Relaxed structures from a DFT study of the etch step (*N)2(*NH)Si(NH2) + HF(g) + HF(g) → (*N)(*NH)SiF(NH2) + *NH + HF(g) (HF breaking the Si-N back bond (to *N), with a second HF as the proton's relay) on amorphous Si3N4 with 4.3 NH2 and 4.3 NH per nm²

They can include metastable forms, forms that only their symmetry keeps from distorting, and reference structures, such as a clean host or a free molecule. Many lattices were held, and may come from another functional. Learned potentials proposed many of the starting structures, and made any amorphous part.

A slab (1 F, 29 H, 46 N and 31 Si atoms), relaxed in r2SCAN+rVV10 with the first 39 atoms held:
107
Lattice="10.7284 0 0 0.5929 10.8538 0 0 0 25" pbc="T T F"
H 2.188 4.547 6
H 5.754 2.33 6.18
H 10.494 4.261 6.169
H 3.997 7.335 6.398
H 6.981 8.052 6.418
H 3.483 2.948 6.589
H 6.258 10.457 6.727
H 5.228 4.859 6.786
Si 1.007 4.577 6.898
H 1.956 8.568 7.009
H 10.335 1.802 7.179
N 3.734 6.919 7.282
Si 5.192 1.868 7.478
N 3.711 2.662 7.536
N 8.811 6.255 7.483
H 2.967 10.382 7.474
N 5.474 0.144 7.553
H 8.732 0.884 7.606
H 11.187 8.916 7.608
N 0.959 6.191 7.706
Si 7.428 7.49 7.714
N 8.138 0.096 7.828
Si 4.791 5.75 7.882
Si 2.231 7.385 7.867
N 10.335 8.554 8.019
N 1.193 3.546 8.275
Si 10.277 6.88 8.401
N 3.258 10.443 8.433
Si 10.619 2.415 8.501
N 6.178 6.616 8.522
Si 6.697 0.455 8.707
N 6.376 2.136 8.839
Si 2.889 3.427 8.774
Si 9.291 9.658 8.783
Si 8.696 4.95 8.914
N 7.897 8.588 8.904
N 9.094 3.269 8.985
N 3.942 4.813 9.137
N 2.371 7.853 9.543
Si 2.234 0.791 9.616
N 0.518 1.131 9.56
Si 3.464 9.257 9.635
Si 7.534 3.031 9.793
N 9.796 5.955 9.781
N 7.258 4.735 9.871
N 3.069 2.244 10.01
Si 6.627 8.906 10.038
N 4.957 8.636 10.052
Si 6.42 6.194 10.212
N 7.047 10.536 10.342
N 9.601 10.568 10.325
Si 3.948 5.042 10.84
N 3.332 10.536 10.818
Si 10.507 0.26 10.911
Si 1.954 7.039 11.095
N 7.025 7.579 11.083
N 2.328 5.322 11.294
N 5.015 6.249 11.251
N 8.097 2.556 11.353
Si 10.028 5.743 11.442
Si 8.344 10.406 11.505
N 4.656 3.713 11.601
Si 4.669 7.897 11.64
N 0.904 9.648 11.607
Si 3.636 2.398 11.654
N 11.09 7.044 11.725
N 10.585 4.149 11.819
H 7.349 2.575 12.039
N 2.988 7.954 12.167
N 10.54 1.343 12.286
Si 9.579 2.792 12.257
N 8.893 8.897 12.326
Si 4.196 10.59 12.301
N 4.53 1.139 12.387
H 5.217 3.892 12.427
Si 1.483 4.252 12.412
Si 10.552 8.554 12.378
N 8.731 6.048 12.527
Si 7.875 7.525 12.548
N 2.217 2.686 12.617
N 5.199 9.217 12.656
N 7.28 0.398 12.938
Si 2.026 9.284 12.874
H 8.441 5.289 13.132
Si 1.275 1.364 13.307
N 2.824 10.72 13.382
Si 5.836 1.141 13.484
H 7.808 0.023 13.722
H 5.203 9.019 13.651
N 9.08 3.139 13.9
N 0.727 8.736 13.868
N 6.145 2.721 14.036
N 1.384 4.881 14.032
N 7.006 7.502 14.04
H 1.051 5.839 14.077
H 7.107 3.029 14.193
H 9.707 3.824 14.317
H 9.141 2.316 14.496
H 6.911 8.385 14.524
H 2.249 4.825 14.558
H 0.782 8.066 14.621
F 5.362 0.244 14.743
H 5.489 3.168 14.661
H 7.313 6.801 14.7
N 0.848 1.681 14.939
H 0.837 2.651 15.229
H 1.348 1.116 15.612

A slab (1 F, 29 H, 46 N and 31 Si atoms), relaxed in r2SCAN+rVV10 with the first 39 atoms held:
107
Lattice="10.7284 0 0 0.5929 10.8538 0 0 0 25" pbc="T T F"
H 2.188 4.547 6
H 5.754 2.33 6.18
H 10.494 4.261 6.169
H 3.997 7.335 6.398
H 6.981 8.052 6.418
H 3.483 2.948 6.589
H 6.258 10.457 6.727
H 5.228 4.859 6.786
Si 1.007 4.577 6.898
H 1.956 8.568 7.009
H 10.335 1.802 7.179
N 3.734 6.919 7.282
Si 5.192 1.868 7.478
N 3.711 2.662 7.536
N 8.811 6.255 7.483
H 2.967 10.382 7.474
N 5.474 0.144 7.553
H 8.732 0.884 7.606
H 11.187 8.916 7.608
N 0.959 6.191 7.706
Si 7.428 7.49 7.714
N 8.138 0.096 7.828
Si 4.791 5.75 7.882
Si 2.231 7.385 7.867
N 10.335 8.554 8.019
N 1.193 3.546 8.275
Si 10.277 6.88 8.401
N 3.258 10.443 8.433
Si 10.619 2.415 8.501
N 6.178 6.616 8.522
Si 6.697 0.455 8.707
N 6.376 2.136 8.839
Si 2.889 3.427 8.774
Si 9.291 9.658 8.783
Si 8.696 4.95 8.914
N 7.897 8.588 8.904
N 9.094 3.269 8.985
N 3.942 4.813 9.137
N 2.371 7.853 9.543
Si 2.233 0.79 9.617
N 0.516 1.129 9.56
Si 3.467 9.256 9.634
Si 7.534 3.032 9.792
N 9.797 5.955 9.78
N 7.257 4.733 9.868
N 3.067 2.245 10.011
N 4.958 8.631 10.047
Si 6.627 8.905 10.039
Si 6.423 6.194 10.211
N 7.046 10.536 10.343
N 9.6 10.562 10.329
Si 3.949 5.045 10.839
N 3.335 10.535 10.818
Si 10.506 0.259 10.912
Si 1.952 7.042 11.096
N 7.036 7.577 11.078
N 2.329 5.325 11.295
N 5.019 6.251 11.252
N 8.097 2.557 11.352
Si 10.027 5.742 11.439
Si 8.342 10.405 11.509
N 4.655 3.715 11.6
Si 4.668 7.899 11.639
N 0.902 9.648 11.612
Si 3.635 2.401 11.654
N 11.088 7.044 11.729
N 10.587 4.15 11.818
H 7.35 2.579 12.038
N 2.989 7.957 12.167
N 10.541 1.344 12.284
Si 9.579 2.794 12.255
N 8.889 8.898 12.345
Si 4.198 10.592 12.304
N 4.53 1.145 12.392
H 5.22 3.894 12.424
Si 1.484 4.255 12.412
Si 10.551 8.555 12.385
N 8.719 6.035 12.512
Si 7.875 7.518 12.549
N 2.216 2.69 12.619
N 5.205 9.223 12.641
N 7.28 0.404 12.939
Si 2.029 9.287 12.875
H 8.482 5.297 13.162
Si 1.275 1.365 13.307
N 2.825 10.724 13.382
Si 5.839 1.15 13.485
H 5.294 9.029 13.632
H 7.809 0.03 13.724
N 9.086 3.141 13.9
N 0.731 8.736 13.871
N 6.154 2.731 14.032
N 1.381 4.886 14.032
N 7.004 7.501 14.04
H 1.057 5.847 14.075
H 7.118 3.037 14.184
H 9.725 3.817 14.316
H 9.139 2.317 14.494
H 2.241 4.819 14.564
H 7.149 6.701 14.64
H 0.789 8.071 14.628
H 7.032 8.344 14.599
F 5.366 0.255 14.746
H 5.503 3.188 14.654
N 0.846 1.679 14.939
H 0.831 2.648 15.232
H 1.352 1.116 15.609

A slab (1 F, 29 H, 46 N and 31 Si atoms), relaxed in r2SCAN+rVV10 with the first 39 atoms held:
107
Lattice="10.7284 0 0 0.5929 10.8538 0 0 0 25" pbc="T T F"
H 2.188 4.547 6
H 5.754 2.33 6.18
H 10.494 4.261 6.169
H 3.997 7.335 6.398
H 6.981 8.052 6.418
H 3.483 2.948 6.589
H 6.258 10.457 6.727
H 5.228 4.859 6.786
Si 1.007 4.577 6.898
H 1.956 8.568 7.009
H 10.335 1.802 7.179
N 3.734 6.919 7.282
Si 5.192 1.868 7.478
N 3.711 2.662 7.536
N 8.811 6.255 7.483
H 2.967 10.382 7.474
N 5.474 0.144 7.553
H 8.732 0.884 7.606
H 11.187 8.916 7.608
N 0.959 6.191 7.706
Si 7.428 7.49 7.714
N 8.138 0.096 7.828
Si 4.791 5.75 7.882
Si 2.231 7.385 7.867
N 10.335 8.554 8.019
N 1.193 3.546 8.275
Si 10.277 6.88 8.401
N 3.258 10.443 8.433
Si 10.619 2.415 8.501
N 6.178 6.616 8.522
Si 6.697 0.455 8.707
N 6.376 2.136 8.839
Si 2.889 3.427 8.774
Si 9.291 9.658 8.783
Si 8.696 4.95 8.914
N 7.897 8.588 8.904
N 9.094 3.269 8.985
N 3.942 4.813 9.137
N 2.371 7.853 9.543
Si 2.232 0.788 9.616
N 0.514 1.132 9.566
Si 3.469 9.255 9.631
Si 7.532 3.032 9.788
N 9.807 5.941 9.785
N 7.255 4.732 9.863
N 3.067 2.242 10.007
N 4.959 8.629 10.047
Si 6.63 8.903 10.044
Si 6.424 6.193 10.213
N 7.044 10.537 10.343
N 9.594 10.565 10.331
Si 3.943 5.056 10.837
N 3.333 10.532 10.814
Si 10.498 0.261 10.912
Si 1.945 7.051 11.092
N 7.051 7.572 11.074
N 8.087 2.553 11.35
N 2.32 5.338 11.279
N 5.02 6.255 11.257
Si 10.036 5.738 11.452
Si 8.335 10.417 11.514
Si 3.637 2.402 11.646
N 4.648 3.722 11.593
Si 4.66 7.901 11.641
N 0.899 9.656 11.612
N 11.082 7.059 11.725
N 10.605 4.153 11.884
H 7.334 2.634 12.029
N 2.981 7.963 12.167
N 10.519 1.342 12.293
Si 9.564 2.805 12.263
Si 4.199 10.592 12.295
N 4.532 1.143 12.376
H 5.181 3.917 12.433
Si 1.529 4.279 12.442
Si 10.544 8.564 12.386
N 8.88 8.912 12.36
N 8.705 6.023 12.499
Si 7.88 7.514 12.549
N 2.222 2.679 12.613
N 5.204 9.224 12.635
Si 2.027 9.297 12.875
N 7.277 0.415 12.956
Si 1.268 1.38 13.267
H 8.623 5.365 13.266
N 2.824 10.738 13.37
Si 5.824 1.159 13.482
H 5.322 9.034 13.623
H 8.319 10.791 13.734
N 8.982 3.132 13.884
N 0.725 8.754 13.876
N 6.069 2.743 14.049
N 1.735 5.014 13.98
N 7.021 7.511 14.04
H 1.591 6.011 14.057
H 6.984 3.156 14.2
H 8.688 2.267 14.331
H 9.755 3.468 14.454
H 5.334 3.21 14.563
H 6.973 6.659 14.578
H 0.778 8.073 14.62
H 7.08 8.315 14.649
F 5.362 0.248 14.737
H 1.42 4.518 14.802
N 0.815 1.869 14.868
H 0.125 1.262 15.298
H 1.619 1.889 15.488

A slab (1 F, 29 H, 46 N and 31 Si atoms), relaxed in r2SCAN+rVV10 with the first 39 atoms held:
107
Lattice="10.7284 0 0 0.5929 10.8538 0 0 0 25" pbc="T T F"
H 2.188 4.547 6
H 5.754 2.33 6.18
H 10.494 4.261 6.169
H 3.997 7.335 6.398
H 6.981 8.052 6.418
H 3.483 2.948 6.589
H 6.258 10.457 6.727
H 5.228 4.859 6.786
Si 1.007 4.577 6.898
H 1.956 8.568 7.009
H 10.335 1.802 7.179
N 3.734 6.919 7.282
Si 5.192 1.868 7.478
N 3.711 2.662 7.536
N 8.811 6.255 7.483
H 2.967 10.382 7.474
N 5.474 0.144 7.553
H 8.732 0.884 7.606
H 11.187 8.916 7.608
N 0.959 6.191 7.706
Si 7.428 7.49 7.714
N 8.138 0.096 7.828
Si 4.791 5.75 7.882
Si 2.231 7.385 7.867
N 10.335 8.554 8.019
N 1.193 3.546 8.275
Si 10.277 6.88 8.401
N 3.258 10.443 8.433
Si 10.619 2.415 8.501
N 6.178 6.616 8.522
Si 6.697 0.455 8.707
N 6.376 2.136 8.839
Si 2.889 3.427 8.774
Si 9.291 9.658 8.783
Si 8.696 4.95 8.914
N 7.897 8.588 8.904
N 9.094 3.269 8.985
N 3.942 4.813 9.137
N 2.371 7.853 9.543
Si 2.235 0.788 9.623
N 0.516 1.139 9.577
Si 3.466 9.255 9.626
Si 7.531 3.032 9.787
N 9.806 5.944 9.782
N 7.256 4.734 9.865
N 3.077 2.244 10.011
N 4.954 8.612 10.011
Si 6.619 8.905 10.035
Si 6.422 6.19 10.211
N 7.041 10.534 10.341
N 9.596 10.555 10.329
Si 3.942 5.05 10.837
N 3.343 10.528 10.817
Si 10.489 0.275 10.923
Si 1.952 7.049 11.084
N 7.027 7.579 11.084
N 8.086 2.536 11.335
N 2.323 5.336 11.275
N 5.018 6.251 11.26
Si 10.049 5.736 11.447
Si 8.337 10.397 11.506
N 4.651 3.725 11.62
Si 4.655 7.904 11.613
N 0.902 9.671 11.621
Si 3.637 2.401 11.657
N 11.093 7.061 11.708
N 10.613 4.14 11.848
H 7.33 2.485 12.007
N 2.983 7.968 12.154
N 10.494 1.352 12.31
Si 9.538 2.827 12.277
Si 4.196 10.591 12.308
N 4.534 1.142 12.384
Si 1.521 4.275 12.43
Si 10.56 8.557 12.377
N 8.898 8.899 12.353
H 5.094 3.98 12.494
N 8.74 6.041 12.509
Si 7.897 7.511 12.532
N 2.216 2.676 12.612
N 5.189 9.222 12.603
N 7.26 0.391 12.935
Si 2.031 9.3 12.877
H 8.597 5.316 13.214
Si 1.249 1.39 13.269
N 2.816 10.748 13.381
Si 5.813 1.09 13.5
H 5.649 9.043 13.489
H 7.847 0.094 13.71
N 8.92 3.288 13.827
F 6.061 2.644 13.883
N 0.736 8.734 13.874
N 1.717 5.026 13.963
H 1.57 6.025 14.005
N 7.008 7.614 14.033
H 8.084 2.846 14.181
H 6.395 6.825 14.221
H 9.635 3.298 14.547
H 0.804 8.03 14.595
H 1.328 4.561 14.773
H 7.633 7.705 14.828
N 0.766 1.907 14.85
N 5.481 0.338 14.992
H 6.33 10.225 15.126
H 0.072 1.31 15.288
H 4.632 0.554 15.495
H 1.543 2.008 15.495

A slab (1 F, 29 H, 46 N and 31 Si atoms), relaxed in r2SCAN+rVV10 with the first 39 atoms held:
107
Lattice="10.7284 0 0 0.5929 10.8538 0 0 0 25" pbc="T T F"
H 2.188 4.547 6
H 5.754 2.33 6.18
H 10.494 4.261 6.169
H 3.997 7.335 6.398
H 6.981 8.052 6.418
H 3.483 2.948 6.589
H 6.258 10.457 6.727
H 5.228 4.859 6.786
Si 1.007 4.577 6.898
H 1.956 8.568 7.009
H 10.335 1.802 7.179
N 3.734 6.919 7.282
Si 5.192 1.868 7.478
N 3.711 2.662 7.536
N 8.811 6.255 7.483
H 2.967 10.382 7.474
N 5.474 0.144 7.553
H 8.732 0.884 7.606
H 11.187 8.916 7.608
N 0.959 6.191 7.706
Si 7.428 7.49 7.714
N 8.138 0.096 7.828
Si 4.791 5.75 7.882
Si 2.231 7.385 7.867
N 10.335 8.554 8.019
N 1.193 3.546 8.275
Si 10.277 6.88 8.401
N 3.258 10.443 8.433
Si 10.619 2.415 8.501
N 6.178 6.616 8.522
Si 6.697 0.455 8.707
N 6.376 2.136 8.839
Si 2.889 3.427 8.774
Si 9.291 9.658 8.783
Si 8.696 4.95 8.914
N 7.897 8.588 8.904
N 9.094 3.269 8.985
N 3.942 4.813 9.137
N 2.371 7.853 9.543
Si 2.23 0.79 9.617
N 0.514 1.138 9.575
Si 3.467 9.254 9.63
Si 7.531 3.033 9.787
N 9.806 5.944 9.781
N 7.254 4.732 9.86
N 3.074 2.244 10.012
N 4.956 8.629 10.044
Si 6.627 8.9 10.041
Si 6.424 6.192 10.212
N 7.041 10.534 10.344
N 9.595 10.56 10.329
Si 3.942 5.053 10.836
N 3.325 10.532 10.814
Si 10.489 0.272 10.922
Si 1.949 7.051 11.091
N 7.042 7.572 11.076
N 8.078 2.544 11.344
N 2.323 5.339 11.28
N 5.017 6.252 11.253
Si 10.039 5.735 11.447
Si 8.336 10.397 11.508
N 4.648 3.727 11.623
Si 4.664 7.899 11.639
N 0.895 9.667 11.624
Si 3.63 2.406 11.657
N 11.087 7.059 11.715
N 10.611 4.139 11.843
H 7.319 2.564 12.016
N 2.982 7.966 12.166
N 10.496 1.351 12.309
Si 9.538 2.826 12.276
Si 4.186 10.587 12.29
N 4.522 1.139 12.381
Si 1.515 4.279 12.43
Si 10.546 8.557 12.382
N 8.883 8.898 12.352
H 5.077 3.993 12.501
N 8.719 6.019 12.499
Si 7.886 7.498 12.547
N 2.214 2.679 12.615
N 5.2 9.228 12.627
N 7.266 0.388 12.947
Si 2.023 9.296 12.88
H 8.635 5.314 13.234
Si 1.25 1.389 13.266
N 2.818 10.743 13.381
Si 5.808 1.093 13.476
H 5.345 9.063 13.615
H 7.818 0.02 13.717
F 6.119 2.647 13.838
N 8.941 3.282 13.838
N 0.725 8.741 13.879
N 1.697 5.024 13.969
H 1.54 6.023 14.007
N 7.011 7.497 14.029
H 8.1 2.843 14.181
H 9.664 3.249 14.549
H 7.009 6.653 14.584
H 0.787 8.039 14.603
H 7.034 8.316 14.619
H 1.279 4.561 14.765
N 5.328 0.307 14.922
N 0.78 1.902 14.855
H 4.409 0.52 15.285
H 0.133 1.272 15.318
H 1.569 2.051 15.474
H 5.986 0.191 15.68

A slab (1 F, 29 H, 46 N and 31 Si atoms), relaxed in r2SCAN+rVV10 with the first 39 atoms held:
107
Lattice="10.7284 0 0 0.5929 10.8538 0 0 0 25" pbc="T T F"
H 2.188 4.547 6
H 5.754 2.33 6.18
H 10.494 4.26 6.169
H 3.997 7.335 6.398
H 6.981 8.052 6.418
H 3.483 2.948 6.589
H 6.258 10.457 6.727
H 5.228 4.858 6.786
Si 1.007 4.578 6.898
H 1.956 8.568 7.009
H 10.335 1.802 7.178
N 3.734 6.919 7.282
Si 5.192 1.868 7.478
N 3.711 2.662 7.536
N 8.811 6.255 7.483
H 2.967 10.382 7.474
N 5.474 0.144 7.553
H 8.732 0.884 7.606
H 11.187 8.916 7.608
N 0.959 6.191 7.706
Si 7.428 7.49 7.714
N 8.138 0.096 7.828
Si 4.791 5.75 7.882
Si 2.231 7.385 7.867
N 10.335 8.554 8.019
N 1.193 3.546 8.276
Si 10.277 6.88 8.401
N 3.258 10.443 8.433
Si 10.619 2.415 8.501
N 6.178 6.616 8.522
Si 6.696 0.455 8.708
N 6.376 2.136 8.84
Si 2.89 3.427 8.774
Si 9.291 9.658 8.783
Si 8.696 4.95 8.914
N 7.897 8.588 8.904
N 9.094 3.269 8.985
N 3.942 4.813 9.137
N 2.371 7.853 9.543
Si 2.235 0.789 9.623
N 0.517 1.139 9.576
Si 3.467 9.255 9.626
Si 7.532 3.032 9.788
N 9.806 5.943 9.782
N 7.255 4.733 9.864
N 3.077 2.245 10.012
N 4.954 8.612 10.012
Si 6.62 8.905 10.035
Si 6.423 6.19 10.211
N 7.042 10.533 10.341
N 9.596 10.557 10.329
Si 3.942 5.05 10.836
N 3.343 10.529 10.817
Si 10.489 0.275 10.922
Si 1.952 7.049 11.085
N 7.029 7.578 11.083
N 8.085 2.54 11.338
N 2.324 5.336 11.275
N 5.019 6.251 11.26
Si 10.049 5.736 11.447
Si 8.337 10.397 11.506
N 4.652 3.726 11.619
Si 4.655 7.905 11.613
N 0.902 9.671 11.62
Si 3.638 2.401 11.657
N 11.093 7.06 11.709
N 10.613 4.141 11.849
H 7.328 2.509 12.011
N 2.983 7.968 12.155
N 10.495 1.353 12.309
Si 9.538 2.828 12.278
Si 4.197 10.592 12.307
N 4.535 1.142 12.383
Si 1.522 4.275 12.43
Si 10.56 8.558 12.377
N 8.899 8.899 12.353
H 5.095 3.98 12.493
N 8.739 6.039 12.507
Si 7.897 7.511 12.532
N 2.217 2.676 12.612
N 5.191 9.223 12.602
N 7.262 0.391 12.934
Si 2.031 9.301 12.875
H 8.597 5.315 13.214
Si 1.249 1.39 13.268
N 2.817 10.748 13.379
Si 5.816 1.092 13.499
H 5.637 9.043 13.495
H 7.849 0.094 13.71
N 8.922 3.288 13.829
F 6.065 2.647 13.877
N 0.736 8.736 13.874
N 1.721 5.024 13.964
H 1.565 6.022 14.009
N 7.01 7.614 14.034
H 8.091 2.839 14.187
H 6.401 6.823 14.226
H 9.64 3.305 14.546
H 0.804 8.032 14.595
H 1.333 4.554 14.771
H 7.635 7.71 14.827
N 0.765 1.902 14.85
N 5.486 0.342 14.992
H 6.339 10.23 15.129
H 10.794 1.306 15.281
H 4.646 0.562 15.505
H 1.539 1.994 15.499

A slab (1 F, 29 H, 46 N and 31 Si atoms), relaxed in r2SCAN+rVV10 with the first 39 atoms held:
107
Lattice="10.7284 0 0 0.5929 10.8538 0 0 0 25" pbc="T T F"
H 2.188 4.547 6
H 5.754 2.33 6.18
H 10.494 4.261 6.169
H 3.997 7.335 6.398
H 6.981 8.052 6.418
H 3.483 2.948 6.589
H 6.258 10.457 6.727
H 5.228 4.859 6.786
Si 1.007 4.577 6.898
H 1.956 8.568 7.009
H 10.335 1.802 7.179
N 3.734 6.919 7.282
Si 5.192 1.868 7.478
N 3.711 2.662 7.536
N 8.811 6.255 7.483
H 2.967 10.382 7.474
N 5.474 0.144 7.553
H 8.732 0.884 7.606
H 11.187 8.916 7.608
N 0.959 6.191 7.706
Si 7.428 7.49 7.714
N 8.138 0.096 7.828
Si 4.791 5.75 7.882
Si 2.231 7.385 7.867
N 10.335 8.554 8.019
N 1.193 3.546 8.275
Si 10.277 6.88 8.401
N 3.258 10.443 8.433
Si 10.619 2.415 8.501
N 6.178 6.616 8.522
Si 6.697 0.455 8.707
N 6.376 2.136 8.839
Si 2.889 3.427 8.774
Si 9.291 9.658 8.783
Si 8.696 4.95 8.914
N 7.897 8.588 8.904
N 9.094 3.269 8.985
N 3.942 4.813 9.137
N 2.371 7.853 9.543
N 0.521 1.103 9.514
Si 2.236 0.784 9.606
Si 3.482 9.257 9.628
N 9.797 5.959 9.787
Si 7.531 3.016 9.874
N 7.27 4.733 9.9
N 3.021 2.248 10.006
N 4.974 8.631 10.035
Si 6.645 8.915 10.052
Si 6.422 6.194 10.211
N 7.079 10.539 10.341
N 9.636 10.542 10.309
Si 3.93 5.081 10.833
N 3.354 10.538 10.815
Si 10.544 0.239 10.871
Si 1.946 7.08 11.1
N 7.063 7.567 11.077
N 2.311 5.372 11.284
N 5.021 6.272 11.257
Si 10.036 5.777 11.438
N 8.095 2.562 11.459
Si 8.391 10.457 11.497
Si 3.592 2.443 11.626
N 4.576 3.753 11.575
Si 4.669 7.92 11.635
N 0.922 9.654 11.62
N 11.083 7.079 11.753
N 10.612 4.203 11.882
Si 9.675 2.782 12.111
N 10.645 1.363 12.195
N 2.997 7.979 12.172
N 4.504 1.201 12.333
H 5.286 3.851 12.328
Si 4.243 10.622 12.294
Si 10.552 8.595 12.409
N 8.885 8.938 12.373
Si 1.522 4.324 12.454
N 8.706 6.039 12.513
Si 7.896 7.552 12.539
N 5.231 9.245 12.612
N 2.221 2.754 12.66
H 7.041 4.547 12.785
N 7.523 0.544 12.886
Si 2.054 9.313 12.88
H 4.865 1.462 13.247
Si 7.394 2.228 13.228
Si 1.322 1.39 13.27
N 6.607 3.79 13.304
H 8.932 5.679 13.434
N 2.857 10.747 13.384
H 5.565 9.071 13.553
H 7.998 10.803 13.698
N 9.055 2.737 13.832
N 0.749 8.779 13.889
N 1.475 4.994 14.057
H 1.221 5.977 14.079
N 7.081 7.599 14.063
H 6.29 4.075 14.221
H 9.005 3.622 14.324
H 9.648 2.103 14.394
H 6.723 6.748 14.474
H 2.358 4.897 14.55
F 6.656 1.858 14.704
H 0.802 8.125 14.655
H 7.455 8.21 14.776
N 0.78 1.737 14.879
H 1.02 2.657 15.23
H 1.014 1.03 15.563
